Relaxed structures from a DFT study of interstitial H in amorphous In-Zn oxide (In:Zn = 5:1)

They can include metastable forms and reference structures, such as a clean host or a free molecule. Learned potentials proposed many of the starting structures, and made any amorphous part.

A periodic cell (HIn60O102Zn12, charge -1), relaxed in r2SCAN:
175
Lattice="13.2377 0 0 0 13.2377 0 0 0 13.2377" pbc="T T T"
O 5.198 6.275 0.006
In 3.166 12.871 0.052
O 12.071 4.252 0.164
O 9.372 1.029 0.304
O 11.338 7.296 0.315
In 5.693 8.273 0.279
O 12.228 0.877 0.422
In 2.758 4.857 0.416
O 0.602 9.391 0.361
O 4.989 11.949 0.393
O 6.721 1.807 0.731
In 13.029 6.111 0.665
O 3.72 9.066 0.813
In 7.548 13.154 0.761
O 3.591 1.372 1.017
In 13.162 2.636 0.999
In 8.989 7.12 1.045
In 11.752 9.326 1.05
Zn 0.846 11.242 1.123
O 9.142 11.622 1.099
In 10.767 13.024 1.334
O 4.438 3.901 1.391
O 7.582 4.375 1.379
O 1.844 6.363 1.583
O 1.662 3.551 1.813
In 5.762 5.435 1.847
O 12.194 11.393 1.754
O 6.275 9.492 1.87
O 9.499 8.957 2.004
O 2.557 11.736 2.074
In 4.678 10.956 2.214
O 7.221 6.966 2.361
In 2.899 8.027 2.425
O 6.748 12.035 2.449
In 8.138 10.481 2.647
In 3.518 2.469 2.734
In 7.211 2.778 2.653
O 12.095 2.766 2.781
O 12.737 5.794 2.77
O 9.894 6.238 2.761
In 11.029 4.531 3.119
O 4.435 6.671 3.091
O 12.053 9.094 3.116
O 8.109 0.943 3.154
O 11.134 0.157 3.361
In 1.349 4.769 3.47
O 5.45 1.909 3.6
O 9.133 3.517 3.612
In 5.923 8.236 3.59
O 4.164 9.424 3.738
O 6.384 4.601 3.832
In 8.186 5.622 3.833
O 1.567 8.786 3.786
O 2.12 1.345 3.909
In 10.173 8.486 3.927
In 11.896 11.368 3.891
In 2.493 12.506 4.046
In 6.417 0.08 4.095
In 13.039 1.419 4.099
In 13.172 7.562 4.055
O 9.785 10.705 4.139
O 4.639 12.14 4.125
In 9.78 1.543 4.2
O 3.296 4.052 4.264
O 0.294 12.689 4.523
O 7.131 9.769 4.601
O 1.143 6.152 4.92
O 0.584 3.304 4.956
In 4.636 5.641 5.048
O 8.915 7.213 5.094
O 10.904 4.857 5.204
Zn 5.409 2.62 5.432
O 6.124 7.189 5.399
O 11.599 7.898 5.407
Zn 5.564 10.895 5.379
O 11.476 2.026 5.457
In 2.771 9.264 5.47
O 2.258 11.283 5.714
In 2.394 2.691 5.818
O 9.449 0.273 5.901
O 7.002 12.293 5.932
O 7.227 2.06 5.983
O 12.042 11.031 6.026
In 9.107 11.443 6.034
O 3.401 7.221 6.171
In 7.602 8.441 6.232
O 4.05 1.537 6.265
In 12.331 3.849 6.279
In 10.434 6.403 6.436
O 5.507 4.287 6.463
O 4.731 9.833 6.711
In 0.557 12.171 6.703
O 9.389 9.551 6.785
In 1.627 6.206 6.923
O 0.931 8.519 6.857
In 12.108 9.231 7.023
O 1.339 1.085 7.123
In 7.729 3.719 7.078
In 10.724 1.253 7.242
O 2.621 4.339 7.164
O 12.764 5.601 7.259
In 7.705 0.579 7.371
O 8.717 5.49 7.374
Zn 4.796 7.925 7.384
Zn 3.232 0.706 7.779
H 5.552 6.59 7.943
O 11.042 7.597 8.033
O 12.184 0.038 8.071
O 9.122 2.326 8.128
O 11.854 2.899 8.114
O 9.041 12.267 8.198
In 4.433 4.01 8.288
O 7.491 8.276 8.298
O 1.049 10.97 8.36
Zn 4.537 10.769 8.463
In 0.228 1.778 8.838
In 7.324 6.196 8.84
In 1.751 8.949 8.758
In 9.523 8.91 8.846
O 6.699 4.083 8.889
O 3.529 12.423 8.89
O 1.286 6.803 9.017
O 3.83 8.886 8.961
O 11.353 10.052 9.026
O 3.902 2.144 9.145
In 12.411 6.367 9.138
O 6.852 0.851 9.351
In 11.075 12.108 9.403
Zn 10.436 3.184 9.636
O 5.875 11.554 9.739
Zn 4.927 0.376 9.828
O 4.062 5.407 9.775
O 1.122 3.594 9.902
In 7.878 12.175 10.043
Zn 7.243 2.644 10.117
O 9.077 7.179 10.139
O 1.348 0.651 10.2
In 1.762 11.776 10.186
O 11.392 4.898 10.342
Zn 4.512 7.723 10.391
O 8.583 10.075 10.417
In 2.192 5.673 10.56
O 6.243 6.702 10.565
O 1.153 9.584 10.652
O 11.783 1.899 10.766
O 12.093 7.618 10.773
O 12.692 11.885 10.762
In 2.621 2.291 10.892
O 9.762 12.724 10.889
In 7.474 8.328 10.957
In 12.359 9.716 10.995
O 9.022 2.843 11.061
In 12.872 3.75 11.463
Zn 5.258 5.175 11.457
O 2.998 7.388 11.542
O 4.159 0.87 11.624
In 10.524 6.505 11.579
O 5.582 9.109 11.599
O 3.225 11.033 11.586
Zn 10.043 1.229 11.747
O 6.342 3.524 11.724
In 5.326 11.171 11.734
In 13.141 0.426 11.87
O 3.566 3.882 11.999
O 7.344 11.939 12.176
O 1.021 5.352 12.277
O 0.971 2.296 12.401
In 2.345 9.181 12.387
O 10.961 10 12.48
In 8.994 10.564 12.51
O 9.041 5.694 12.729
In 8.184 3.747 12.777
O 1.256 12.381 12.813
In 4.968 2.4 13.013
O 8.012 8.594 12.956

A periodic cell (HIn60O102Zn12, charge -1), relaxed in HSE06:
175
Lattice="13.2377 0 0 0 13.2377 0 0 0 13.2377" pbc="T T T"
O 12.097 4.229 0.147
In 3.171 12.91 0.072
O 9.396 0.972 0.313
O 11.391 7.301 0.299
In 5.67 8.279 0.286
O 12.256 0.832 0.431
In 2.693 4.747 0.433
O 0.634 9.413 0.381
O 4.931 11.898 0.383
In 13.026 6.071 0.675
O 6.684 1.746 0.77
O 3.697 9.028 0.808
In 7.578 13.14 0.75
O 3.601 1.39 1.04
In 13.142 2.608 0.995
In 11.807 9.319 1.044
In 8.987 7.14 1.072
Zn 0.857 11.266 1.119
O 9.155 11.593 1.104
In 10.781 12.995 1.341
O 4.422 3.91 1.405
O 7.565 4.342 1.353
O 1.841 6.307 1.576
O 1.631 3.508 1.844
In 5.763 5.428 1.838
O 12.209 11.384 1.788
O 6.255 9.484 1.867
O 9.467 8.938 2.067
O 2.555 11.758 2.085
In 4.653 10.938 2.211
O 7.213 6.958 2.36
In 2.894 7.977 2.405
O 6.751 12.027 2.418
In 7.223 2.761 2.638
In 8.123 10.475 2.636
O 9.88 6.153 2.705
In 3.54 2.469 2.762
O 12.115 2.761 2.786
O 12.731 5.762 2.768
In 11.026 4.499 3.144
O 4.442 6.662 3.084
O 12.048 9.06 3.099
O 8.1 0.938 3.18
O 11.121 0.162 3.36
In 1.336 4.75 3.483
O 5.467 1.918 3.625
O 9.136 3.488 3.618
In 5.914 8.23 3.577
O 4.152 9.408 3.717
O 6.398 4.605 3.816
In 8.195 5.612 3.797
O 1.573 8.698 3.779
O 2.147 1.35 3.929
In 11.896 11.408 3.909
In 13.147 7.528 4.039
In 10.179 8.569 3.975
In 2.491 12.522 4.042
In 6.399 0.066 4.051
In 13.033 1.44 4.123
O 4.634 12.132 4.101
In 9.767 1.524 4.216
O 9.787 10.741 4.151
O 3.284 4.065 4.265
O 0.289 12.727 4.535
O 7.13 9.765 4.585
O 1.069 6.109 4.942
O 0.584 3.287 4.985
In 4.651 5.638 5.038
O 8.926 7.211 5.052
O 10.914 4.867 5.216
O 6.101 7.213 5.393
O 11.596 7.904 5.402
In 2.764 9.254 5.435
Zn 5.563 10.897 5.368
O 11.457 2.051 5.452
Zn 5.44 2.619 5.463
O 2.232 11.259 5.662
In 2.404 2.705 5.822
O 9.461 0.272 5.929
O 6.994 12.318 5.902
O 7.245 2.081 6.049
O 12.108 11.004 6.007
In 9.049 11.454 6.03
O 3.374 7.221 6.146
In 7.615 8.426 6.193
O 4.048 1.572 6.284
In 12.338 3.868 6.289
In 10.418 6.415 6.42
O 5.489 4.305 6.471
O 4.706 9.856 6.697
In 0.58 12.159 6.7
O 9.38 9.564 6.752
In 1.616 6.211 6.921
O 0.92 8.521 6.892
In 12.111 9.224 7.016
O 1.339 1.064 7.132
In 7.76 3.72 7.126
In 10.737 1.281 7.238
O 2.605 4.346 7.168
O 12.761 5.605 7.279
In 7.711 0.577 7.387
O 8.697 5.511 7.355
Zn 4.768 7.945 7.352
Zn 3.23 0.734 7.794
H 5.531 6.591 7.923
O 11.028 7.609 8.011
O 12.159 0.044 8.07
O 11.889 2.895 8.108
O 9.159 2.34 8.155
O 7.507 8.273 8.243
O 8.974 12.238 8.189
In 4.414 4.016 8.281
O 1.091 10.99 8.363
Zn 4.527 10.782 8.464
In 0.242 1.766 8.835
In 7.283 6.224 8.798
In 9.504 8.92 8.824
In 1.746 8.955 8.772
O 6.707 4.104 8.896
O 3.82 8.896 8.945
O 3.546 12.445 8.892
O 1.281 6.801 9.024
O 11.327 10.075 9.006
In 12.402 6.389 9.13
O 3.906 2.16 9.157
O 6.86 0.855 9.358
In 11.064 12.124 9.396
Zn 10.463 3.187 9.658
Zn 4.932 0.385 9.841
O 4.051 5.366 9.8
O 5.872 11.56 9.761
O 1.123 3.551 9.904
Zn 7.247 2.653 10.125
O 9.087 7.196 10.129
In 7.868 12.155 10.051
O 1.349 0.646 10.207
In 1.778 11.784 10.185
O 11.417 4.924 10.357
Zn 4.537 7.791 10.402
O 8.583 10.056 10.427
O 6.245 6.728 10.533
In 2.204 5.721 10.573
O 1.116 9.587 10.647
O 12.071 7.656 10.736
O 11.78 1.912 10.79
O 12.67 11.9 10.759
O 9.742 12.753 10.844
In 2.626 2.295 10.894
In 7.513 8.292 11.005
In 12.331 9.744 10.966
O 9.023 2.874 11.088
In 12.893 3.744 11.453
Zn 5.255 5.188 11.456
O 3.009 7.429 11.521
O 3.233 10.981 11.526
O 4.157 0.883 11.643
In 10.542 6.541 11.57
O 5.628 9.113 11.619
O 6.345 3.533 11.738
In 5.32 11.159 11.737
Zn 10.027 1.238 11.754
In 13.155 0.424 11.868
O 3.569 3.85 12.031
O 7.348 11.918 12.189
O 1.033 5.347 12.264
O 0.974 2.292 12.411
In 2.33 9.198 12.374
O 10.98 10.008 12.497
In 9.004 10.548 12.517
In 8.18 3.864 12.728
O 9.051 5.766 12.721
O 1.294 12.383 12.787
In 4.982 2.402 13.031
O 8.052 8.609 12.976
O 5.3 6.286 13.228

A periodic cell (HIn60O102Zn12, charge -1), relaxed in r2SCAN:
175
Lattice="13.2377 0 0 0 13.2377 0 0 0 13.2377" pbc="T T T"
In 3.05 12.812 0.09
O 8.933 1.602 0.173
O 12.199 4.092 0.323
O 11.331 7.16 0.261
In 2.912 5.011 0.36
In 5.487 8.156 0.351
O 0.639 9.346 0.413
O 4.91 11.958 0.441
In 13.102 6.041 0.638
In 7.555 -0.001 0.787
O 3.618 9.016 0.781
O 3.297 1.421 0.909
O 6.253 1.524 0.981
In 8.925 7.135 0.98
In 11.801 9.185 0.994
In 0.101 2.436 1.149
O 9.18 11.786 1.06
O 4.502 3.804 1.327
O 7.578 4.227 1.312
Zn 0.902 11.103 1.343
In 11.012 12.761 1.32
H 10.086 2.636 1.629
O 1.844 6.444 1.558
O 1.788 3.685 1.714
In 5.797 5.378 1.666
O 6.897 7.145 1.683
O 6.229 9.635 1.771
O 9.37 8.965 2.087
O 12.245 11.18 2.052
O 2.603 11.689 2.202
In 4.757 11.091 2.325
O 10.45 2.892 2.5
In 2.811 8.113 2.473
In 6.885 2.759 2.578
In 8.13 10.533 2.648
O 6.831 12.128 2.576
In 3.486 2.449 2.668
O 12.807 5.701 2.717
O 9.449 6.143 2.738
In 10.977 4.822 2.933
O 11.945 8.456 2.862
O 4.398 6.717 2.966
O 8.036 1.154 3.19
O 11.057 0.201 3.273
In 1.472 4.845 3.382
In 5.918 8.252 3.395
O 6.266 4.602 3.618
In 13.089 1.47 3.742
O 5.299 1.862 3.704
O 4.171 9.429 3.747
O 1.509 8.882 3.871
O 2.274 1.345 4.033
In 10.206 8.558 3.963
In 11.798 11.622 4.115
In 2.527 12.524 4.129
In 9.712 1.711 4.18
O 3.317 4.058 4.239
In 8.049 5.575 4.208
In 13.191 7.519 4.152
O 9.805 10.699 4.249
O 4.7 12.184 4.245
In 6.497 0.175 4.296
O 7.096 9.677 4.545
O 0.261 12.834 4.61
O 0.582 3.349 4.747
O 8.728 3.689 4.853
In 4.648 5.651 4.897
O 1.304 6.198 4.883
O 6.45 6.927 4.949
O 11.193 5.181 4.966
O 11.523 2.127 5.224
O 9.09 7.271 5.181
Zn 5.363 2.731 5.42
Zn 5.654 10.873 5.401
O 11.722 8.184 5.496
In 2.814 9.319 5.51
O 9.52 0.238 5.834
In 2.323 2.717 5.771
O 2.208 11.328 5.769
O 6.977 1.81 6.049
O 7.088 12.18 6.017
In 12.365 3.929 6.1
O 3.619 7.161 6.203
In 7.542 8.319 6.152
O 11.964 11.14 6.17
In 9.141 11.408 6.168
O 5.576 4.431 6.386
In 10.621 6.496 6.466
O 4.055 1.961 6.618
O 4.675 9.885 6.701
In 0.555 12.304 6.744
In 7.926 3.636 6.821
In 1.707 6.204 6.91
O 1.179 8.447 6.896
In 10.835 1.305 7.047
O 8.971 9.543 7.06
O 1.348 1.134 7.175
O 2.517 4.309 7.189
O 12.736 5.664 7.209
In 12.44 9.377 7.164
In 7.776 0.56 7.436
O 8.941 5.459 7.4
Zn 4.824 7.986 7.464
Zn 3.202 0.8 7.886
O 11.881 2.978 7.942
O 6.668 7.686 7.918
O 9.172 2.236 7.969
O 12.196 0.112 8.067
In 4.439 3.828 8.123
O 11.222 7.744 8.05
O 0.907 10.806 8.267
O 9.102 12.285 8.275
Zn 4.552 10.79 8.458
O 6.819 3.976 8.713
O 3.46 12.383 8.83
In 0.191 1.859 8.877
In 7.499 5.988 8.867
In 1.868 8.796 8.877
In 9.691 8.956 8.917
O 1.306 6.711 9.031
O 3.932 8.881 9.031
O 11.37 10.191 9.058
In 12.449 6.37 9.163
O 3.948 2.103 9.289
O 6.882 0.787 9.405
In 11.055 12.243 9.418
Zn 10.526 3.169 9.534
O 4.162 5.355 9.595
O 5.795 11.55 9.826
Zn 4.932 0.341 9.879
O 9.022 7.207 9.948
Zn 7.329 2.622 10.043
O 1.15 3.57 9.963
In 1.739 11.736 10.046
In 7.836 12.162 10.085
O 1.353 0.606 10.188
O 8.512 10.05 10.335
O 11.465 4.932 10.384
Zn 4.595 7.617 10.425
In 2.286 5.498 10.495
O 11.911 1.94 10.565
O 6.324 6.612 10.557
O 1.139 9.584 10.639
O 11.951 7.729 10.728
O 12.759 11.9 10.689
In 2.589 2.204 10.948
O 9.134 2.849 10.878
In 7.506 8.272 11.036
In 12.351 9.79 10.983
O 9.753 12.652 11.019
Zn 5.287 5.008 11.321
O 2.936 7.398 11.353
O 4.102 0.757 11.648
In 12.884 3.716 11.556
In 10.478 6.505 11.554
O 3.115 11.086 11.649
O 6.378 3.384 11.704
O 5.635 9.043 11.708
In 5.28 11.129 11.833
In 13.136 0.372 11.853
Zn 10.069 1.234 11.854
O 3.526 3.882 11.901
O 1.046 5.354 12.229
O 7.323 11.916 12.221
O 0.9 2.185 12.449
In 2.306 9.132 12.363
In 9.104 10.686 12.43
O 8.975 5.653 12.638
O 11.123 10.246 12.588
In 8.291 3.576 12.738
O 8.518 8.64 12.766
In 4.877 2.323 12.959
O 4.845 6.137 13.118
O 11.623 0.861 13.189
O 1.031 12.475 13.192

A periodic cell (HIn60O102Zn12, charge -1), relaxed in HSE06:
175
Lattice="13.2377 0 0 0 13.2377 0 0 0 13.2377" pbc="T T T"
In 3.071 12.842 0.082
O 8.909 1.594 0.186
O 11.433 7.151 0.219
O 12.239 4.05 0.291
In 2.918 4.982 0.37
In 5.436 8.131 0.359
O 4.88 11.917 0.423
O 0.713 9.354 0.468
In 13.121 5.976 0.635
O 3.596 8.994 0.777
In 7.561 13.219 0.755
O 3.32 1.418 0.94
O 6.239 1.48 0.991
In 8.883 7.126 1.006
In 11.908 9.153 0.951
In 0.139 2.431 1.148
O 9.188 11.76 1.055
O 7.528 4.202 1.285
Zn 0.912 11.141 1.342
In 11.011 12.732 1.335
O 4.512 3.791 1.358
O 1.84 6.409 1.574
O 6.853 7.145 1.648
H 10.085 2.64 1.656
O 1.795 3.681 1.727
In 5.784 5.373 1.683
O 6.189 9.627 1.784
O 12.26 11.181 2.074
O 9.233 8.91 2.178
O 2.604 11.714 2.205
In 4.723 11.074 2.31
O 10.443 2.897 2.522
In 2.796 8.091 2.459
O 6.842 12.139 2.545
In 6.855 2.747 2.558
In 8.088 10.531 2.646
In 3.496 2.454 2.69
O 12.787 5.662 2.7
O 9.398 6.069 2.712
O 11.881 8.422 2.816
In 10.955 4.819 2.971
O 4.393 6.72 2.973
O 8.011 1.192 3.25
O 11.037 0.198 3.271
In 1.459 4.838 3.389
In 5.898 8.259 3.395
O 6.271 4.591 3.623
In 13.068 1.484 3.733
O 5.308 1.877 3.747
O 4.142 9.419 3.735
O 1.495 8.823 3.86
O 2.298 1.352 4.04
In 10.194 8.606 3.978
In 13.153 7.497 4.092
In 11.806 11.655 4.13
In 2.521 12.543 4.117
In 9.703 1.717 4.197
O 3.296 4.08 4.234
In 8.034 5.565 4.224
O 4.693 12.176 4.205
In 6.467 0.165 4.25
O 9.81 10.724 4.277
O 7.068 9.689 4.563
O 0.256 12.876 4.613
O 0.58 3.329 4.749
O 8.765 3.726 4.903
In 4.632 5.662 4.895
O 1.21 6.169 4.896
O 6.448 6.933 4.92
O 11.221 5.186 4.975
O 11.512 2.148 5.209
O 9.091 7.273 5.163
Zn 5.625 10.884 5.398
Zn 5.415 2.759 5.473
O 11.712 8.171 5.453
In 2.788 9.314 5.485
O 2.195 11.317 5.716
In 2.327 2.727 5.758
O 9.531 0.241 5.858
O 7.053 12.241 5.99
In 12.394 3.944 6.103
In 7.546 8.307 6.133
O 12.076 11.111 6.141
O 7.019 1.9 6.16
O 3.57 7.185 6.178
In 9.053 11.422 6.154
O 5.486 4.486 6.417
In 10.614 6.494 6.447
O 4.044 2 6.619
O 4.64 9.906 6.695
In 0.591 12.289 6.747
In 8.034 3.645 6.885
In 1.667 6.228 6.902
O 1.149 8.473 6.915
In 10.88 1.311 7.027
In 12.412 9.338 7.111
O 8.938 9.56 7.059
O 1.36 1.113 7.184
O 2.448 4.323 7.18
O 12.706 5.678 7.224
O 8.961 5.497 7.41
Zn 4.795 8.009 7.437
In 7.804 0.588 7.463
Zn 3.211 0.826 7.892
O 11.944 2.965 7.914
O 6.64 7.666 7.864
O 9.257 2.23 8.009
O 11.201 7.761 8.011
O 12.194 0.101 8.054
In 4.361 3.849 8.107
O 1.021 10.855 8.299
O 9.062 12.27 8.266
Zn 4.551 10.797 8.468
O 6.893 4.008 8.716
O 3.524 12.427 8.848
In 0.215 1.848 8.876
In 7.489 6.018 8.856
In 1.855 8.829 8.882
In 9.688 8.961 8.907
O 1.281 6.736 9.032
O 3.915 8.882 9.021
O 11.366 10.206 9.008
In 12.422 6.396 9.157
O 3.951 2.13 9.291
O 6.901 0.782 9.423
In 11.047 12.248 9.391
Zn 10.554 3.139 9.553
O 4.136 5.328 9.616
O 5.824 11.517 9.846
Zn 4.947 0.358 9.886
O 9.008 7.216 9.935
O 1.178 3.567 9.974
Zn 7.337 2.637 10.053
In 1.781 11.761 10.057
In 7.838 12.138 10.088
O 1.371 0.609 10.196
O 11.494 4.955 10.401
Zn 4.603 7.653 10.431
O 8.534 10.031 10.354
O 11.954 1.954 10.543
In 2.272 5.538 10.491
O 6.318 6.633 10.552
O 11.878 7.774 10.67
O 1.107 9.573 10.651
O 12.744 11.915 10.662
In 2.604 2.214 10.949
O 9.153 2.833 10.91
In 12.33 9.819 10.929
O 9.75 12.636 10.988
In 7.535 8.254 11.073
Zn 5.279 4.999 11.323
O 2.941 7.421 11.347
In 12.915 3.702 11.54
In 10.491 6.519 11.572
O 3.14 11.05 11.602
O 4.108 0.773 11.66
O 6.392 3.385 11.714
O 5.676 9.031 11.745
In 13.141 0.361 11.845
In 5.295 11.106 11.831
Zn 10.04 1.2 11.874
O 3.553 3.839 11.942
O 1.088 5.336 12.234
O 7.344 11.889 12.23
In 2.304 9.147 12.347
In 9.14 10.669 12.43
O 0.905 2.158 12.452
O 11.161 10.228 12.591
In 8.298 3.578 12.739
O 9.01 5.656 12.665
O 8.612 8.612 12.758
In 4.886 2.327 12.977
O 4.815 6.115 13.134
O 1.078 12.453 13.134
O 11.597 0.775 13.153

A periodic cell (In60O102Zn12), relaxed in r2SCAN:
174
Lattice="13.2377 0 0 0 13.2377 0 0 0 13.2377" pbc="T T T"
In 3.131 5.537 0.025
O 5.141 6.398 0.054
O 0.444 9.474 0.141
In 3.187 12.849 0.089
O 12.074 4.333 0.193
O 9.237 1.012 0.269
O 12.124 0.928 0.436
O 11.302 7.28 0.36
In 5.756 8.337 0.376
O 5.058 11.971 0.438
In 13.119 6.171 0.582
O 6.541 1.73 0.716
O 3.709 9.079 0.805
In 7.408 13.106 0.758
O 3.464 1.434 0.937
In 13.071 2.671 1.036
In 8.977 7.084 1.088
In 11.636 9.349 1.114
Zn 0.763 11.289 1.115
O 9.069 11.617 1.135
O 4.301 4.013 1.204
O 7.587 4.266 1.322
O 1.885 6.504 1.424
In 10.645 13.098 1.381
In 5.76 5.421 1.777
O 12.12 11.443 1.777
O 1.476 3.506 1.946
O 6.288 9.606 1.914
O 9.493 8.921 2.106
O 2.556 11.738 2.087
O 7.152 6.989 2.247
In 4.725 11.078 2.326
In 2.901 8.105 2.467
In 3.352 2.568 2.61
In 6.939 2.741 2.569
O 6.78 12.123 2.618
O 9.654 5.954 2.715
O 12.808 5.99 2.72
In 8.133 10.514 2.731
O 11.781 2.775 2.77
In 11.176 4.708 3.079
O 4.394 6.718 3.061
O 8.08 1.138 3.177
O 12.058 9.171 3.153
O 11.014 0.218 3.409
In 1.355 4.859 3.449
O 5.242 1.85 3.538
In 5.925 8.229 3.547
O 6.222 4.521 3.642
O 1.583 8.919 3.8
O 4.206 9.461 3.781
In 11.842 11.466 3.933
O 2.095 1.376 3.954
In 8.013 5.629 4.011
In 2.453 12.55 4.044
In 12.901 1.483 4.078
In 13.211 7.671 4.104
In 10.214 8.617 4.051
O 3.255 4.067 4.234
O 4.626 12.204 4.228
In 6.439 0.186 4.282
In 9.675 1.676 4.327
O 9.747 10.723 4.273
O 0.22 12.769 4.526
O 7.097 9.68 4.648
O 8.693 3.654 4.711
O 0.469 3.359 4.891
O 1.294 6.289 4.866
In 4.594 5.653 4.964
O 11.171 5.04 5.108
O 6.402 6.872 5.097
O 9.049 7.251 5.107
Zn 5.255 2.7 5.278
Zn 5.563 10.875 5.41
O 11.411 2.04 5.536
O 11.682 8.026 5.492
In 2.793 9.349 5.503
In 2.26 2.687 5.748
O 2.185 11.358 5.716
O 9.368 0.244 5.912
O 6.879 1.781 5.943
O 6.992 12.161 6.033
O 12 11.063 6.083
O 3.575 7.181 6.246
In 7.564 8.28 6.212
In 9.063 11.393 6.19
In 12.288 3.844 6.33
O 5.559 4.338 6.337
O 3.996 1.901 6.547
In 10.526 6.432 6.451
In 7.792 3.642 6.702
O 4.59 9.891 6.734
In 0.516 12.238 6.721
O 1.078 8.523 6.834
In 1.667 6.22 6.901
O 1.276 1.098 7.147
O 2.49 4.311 7.112
In 12.299 9.304 7.125
O 9.06 9.494 7.076
In 10.62 1.198 7.297
O 8.832 5.428 7.332
O 12.786 5.597 7.303
In 7.608 0.532 7.404
Zn 4.793 7.987 7.52
Zn 3.143 0.763 7.864
O 8.931 2.248 8.004
In 4.374 3.778 8.022
O 6.656 7.744 7.984
O 11.145 7.65 8.044
O 12.145 0.052 8.127
O 11.734 2.894 8.157
O 9.098 12.28 8.258
O 1.004 10.935 8.354
Zn 4.522 10.798 8.484
O 6.723 3.995 8.714
In 7.47 5.987 8.83
In 1.822 8.946 8.769
In 0.143 1.776 8.878
O 3.487 12.432 8.916
O 1.313 6.826 9.006
In 9.722 8.924 8.996
O 3.875 8.854 9.086
O 11.469 10.077 9.088
O 3.874 2.124 9.248
In 12.456 6.404 9.186
O 6.828 0.76 9.399
O 4.081 5.409 9.371
In 11.119 12.092 9.495
Zn 10.504 3.238 9.704
O 5.848 11.498 9.758
Zn 4.902 0.383 9.879
Zn 7.36 2.588 9.925
O 1.089 3.562 9.873
O 9.014 7.159 9.992
In 7.863 12.109 10.039
O 1.302 0.64 10.213
In 1.747 11.774 10.198
O 11.41 4.95 10.382
In 2.24 5.485 10.357
O 8.506 9.963 10.404
O 6.256 6.547 10.511
Zn 4.54 7.634 10.496
O 1.238 9.54 10.658
O 11.776 1.894 10.788
O 11.982 7.703 10.766
In 2.561 2.259 10.944
Zn 5.287 4.832 10.853
O 12.738 11.863 10.851
O 9.054 2.849 10.995
In 7.463 8.175 11.03
O 9.748 12.634 10.961
In 12.491 9.724 11.24
In 12.899 3.801 11.501
O 4.108 0.86 11.649
O 6.346 3.403 11.604
In 10.529 6.513 11.624
O 3.02 7.186 11.636
O 5.587 9.031 11.63
O 3.541 4.062 11.747
O 3.215 11.043 11.654
Zn 10.009 1.193 11.752
In 5.312 11.112 11.755
In 13.129 0.449 11.928
O 0.967 5.458 12.093
O 7.309 11.884 12.161
O 0.927 2.32 12.421
In 2.373 9.134 12.4
O 10.889 9.976 12.515
In 8.956 10.574 12.513
O 8.933 5.757 12.635
In 8.153 3.753 12.687
O 1.249 12.436 12.877
In 4.876 2.46 12.964
O 8.015 8.583 12.991
